Relaxed point defects in CuGe2N3 (Cmc21)

Each is one defect in a periodic cell, named by the atoms that it adds and removes. Nearby atoms may have rearranged, and its site needn't be the most stable one. Unless it was free, the lattice is the bulk crystal's, which may come from another functional.

One Cu vacancy (Cu23Ge48N72, charge -1), relaxed in r2SCAN:
143
Lattice="9.5057 5.4892 -5.1565 9.5057 -5.4892 5.1565 0 -10.9784 -5.1565" pbc="T T T"
N 7.754 -6.32 -8.449
N 11.259 -6.32 -8.448
N 9.505 -3.819 -8.322
Ge 7.97 -4.566 -7.776
Ge 11.04 -4.565 -7.773
Cu 9.52 -1.915 -7.753
Cu 9.506 -7.357 -7.706
Ge 6.319 -7.318 -7.746
Ge 12.693 -7.319 -7.743
N 7.76 -10.156 -5.867
N 11.252 -10.155 -5.867
N 3.004 -7.413 -5.862
N 6.514 -7.41 -5.868
N 12.5 -7.408 -5.865
N 16.013 -7.415 -5.86
N 7.749 -4.669 -5.883
N 11.257 -4.666 -5.88
N 6.507 -1.925 -5.869
N 12.506 -1.925 -5.87
N 7.753 0.817 -5.869
N 11.262 0.816 -5.869
N 4.768 -9.912 -5.679
N 14.245 -9.908 -5.68
N 9.507 -7.165 -5.699
N 4.757 -4.421 -5.711
N 14.255 -4.421 -5.71
N 9.507 -1.68 -5.722
N 9.507 3.816 -5.706
Ge 3.187 -9.162 -5.171
Ge 15.827 -9.162 -5.17
Ge 6.326 -9.146 -5.162
Ge 12.686 -9.145 -5.16
Ge 7.947 -6.399 -5.17
Ge 11.066 -6.396 -5.169
Ge 6.32 -3.667 -5.174
Ge 12.691 -3.668 -5.174
Ge 7.949 -0.924 -5.172
Ge 11.065 -0.923 -5.173
Cu 9.504 -9.111 -5.117
Cu 4.749 -6.373 -5.141
Cu 14.259 -6.374 -5.14
Cu 9.482 -3.638 -5.149
Cu 9.504 1.866 -5.143
N 7.744 -11.803 -3.293
N 11.268 -11.802 -3.292
N 2.998 -9.062 -3.293
N 6.514 -9.056 -3.285
N 12.495 -9.054 -3.285
N 16.013 -9.062 -3.292
N 1.76 -6.317 -3.293
N 7.755 -6.313 -3.288
N 11.256 -6.313 -3.288
N 17.256 -6.318 -3.291
N 3.003 -3.571 -3.289
N 6.506 -3.573 -3.291
N 12.505 -3.572 -3.292
N 16.01 -3.573 -3.288
N 7.749 -0.827 -3.293
N 11.26 -0.828 -3.293
N 6.506 1.915 -3.287
N 12.504 1.916 -3.286
N 4.754 -12.054 -3.112
N 14.259 -12.054 -3.119
N 9.505 -9.308 -3.116
N 4.756 -6.561 -3.126
N 14.257 -6.561 -3.125
N 9.505 -3.814 -3.131
N 4.751 -1.067 -3.115
N 14.26 -1.068 -3.116
N 9.505 1.671 -3.13
Ge 6.317 -12.815 -2.58
Ge 12.696 -12.813 -2.582
Cu 4.75 -10.095 -2.571
Ge 7.944 -10.07 -2.58
Ge 11.066 -10.068 -2.578
Cu 14.265 -10.096 -2.572
Ge 3.193 -7.324 -2.594
Ge 6.318 -7.317 -2.585
Ge 12.695 -7.316 -2.585
Ge 15.821 -7.323 -2.594
Ge 1.565 -4.581 -2.592
Ge 7.945 -4.574 -2.587
Ge 11.066 -4.573 -2.587
Ge 17.449 -4.582 -2.592
Cu 9.508 -1.865 -2.568
Ge 3.188 -1.83 -2.582
Ge 6.312 -1.833 -2.589
Ge 12.698 -1.833 -2.59
Ge 15.823 -1.831 -2.581
Ge 7.945 0.912 -2.588
Ge 11.066 0.912 -2.589
Cu 9.507 -12.884 -2.533
Cu 9.509 -7.359 -2.525
Cu 4.753 -4.613 -2.547
Cu 14.259 -4.613 -2.547
Cu 4.762 0.88 -2.517
Cu 14.252 0.878 -2.516
N 7.738 -10.16 -0.709
N 11.271 -10.157 -0.707
N 6.505 -7.41 -0.707
N 12.507 -7.41 -0.707
N 7.754 -4.668 -0.709
N 11.259 -4.668 -0.71
N 3 -1.939 -0.707
N 6.509 -1.927 -0.711
N 12.501 -1.928 -0.713
N 16.013 -1.939 -0.707
N 1.842 0.767 -0.735
N 17.171 0.767 -0.734
N 9.508 -12.615 -0.58
N 9.507 -1.678 -0.553
N 9.506 -7.171 -0.533
N 4.76 -4.429 -0.541
N 14.255 -4.429 -0.541
Ge 7.968 -11.912 -0.013
Ge 11.048 -11.91 -0.015
Ge 6.309 -9.154 -0.011
Ge 12.703 -9.155 -0.012
Cu 9.485 -9.13 0.029
Cu 4.749 -6.376 0.038
Ge 7.944 -6.408 -0.003
Ge 11.069 -6.407 -0.004
Cu 14.26 -6.376 0.039
Ge 3.195 -3.672 -0.008
Ge 6.318 -3.665 0
Ge 12.696 -3.666 0
Ge 15.82 -3.671 -0.009
Cu 9.5 -3.628 0.028
Ge 1.564 -0.911 -0.015
Cu 4.743 -0.893 0.045
Ge 7.946 -0.92 -0.009
Ge 11.066 -0.918 -0.009
Cu 14.236 -0.89 0.034
Ge 17.449 -0.913 -0.016
N 7.75 -6.313 1.869
N 11.261 -6.313 1.869
N 6.509 -3.576 1.875
N 12.501 -3.574 1.874
N 9.507 -9.312 2.035
N 9.505 -3.831 2.032
Cu 9.511 -7.356 2.595
Ge 7.948 -4.576 2.601
Ge 11.063 -4.575 2.599
